Computed properties of Cu3BiPAs2 (P-6m2)

This crystal was built from Mg3BiPAs2 (P-6m2; itself a randomly generated crystal) by replacing Mg by Cu.

VASP relaxed the cell in r2SCAN, with PBE PAW potentials (P, Cu, As, Bi_d), a 500 eV cutoff, Gaussian smearing of 0.1 eV. A copy was also relaxed with LDA (GPAW) and the machine-learned potential PET-MAD-S 1.6.

Computing times, on virtual CPUs of a shared server
Method | k-points | One run
r2SCAN (VASP) | 10×10×4 | not given
r2SCAN (GPAW) | 10×10×4 | 5.9 min on 2 CPUs
LDA (GPAW) | 10×10×4 | 1.9 min on 2 CPUs
PET-MAD-S 1.6 | n/a | under 1 s on 1 CPU
One run is the wall time to compute the 7-atom cell from scratch, at fixed geometry with those k-points, plus any analysis of its bands, orbitals and charges, which differs between methods.

A machine-learned potential finds that this structure, once disturbed, distorts and gains at least 392 meV per atom. The density of states is a broadened average over interpolated bands, and can be 20% or more from the value at the Fermi level itself. The formation energy's elemental references include orthorhombic P.

Property | Method and value
Formation energy (eV/atom) | r2SCAN gives 0.551, LDA gives 0.632, PET-MAD-S 1.6 gives 0.588
Volume per atom (Å³) | r2SCAN gives 24.52, LDA gives 23.34, PET-MAD-S 1.6 gives 24.40
Density of states at E_F (states/eV per atom) | r2SCAN gives 0.72, LDA gives 0.68

It has no band gap in r2SCAN, and the states at the Fermi level are mainly Cu d and As p.

At 0 K, PET-MAD-S 1.6 finds it unstable, with imaginary vibration at the zone centre (down to 121i cm⁻¹). In r2SCAN it is unstable against its elements.

The crystal is hexagonal (P-6m2). Its primitive cell in POSCAR format:
Cu3BiPAs2
1.0
4.4073 0 0
-2.2036 3.8168 0
0 0 10.2028
Cu P As Bi
3 1 2 1
Direct
0.6667 0.3333 0.5
0 0 0.2474
0 0 0.7526
0 0 0
0.6667 0.3333 0.2802
0.6667 0.3333 0.7198
0.6667 0.3333 0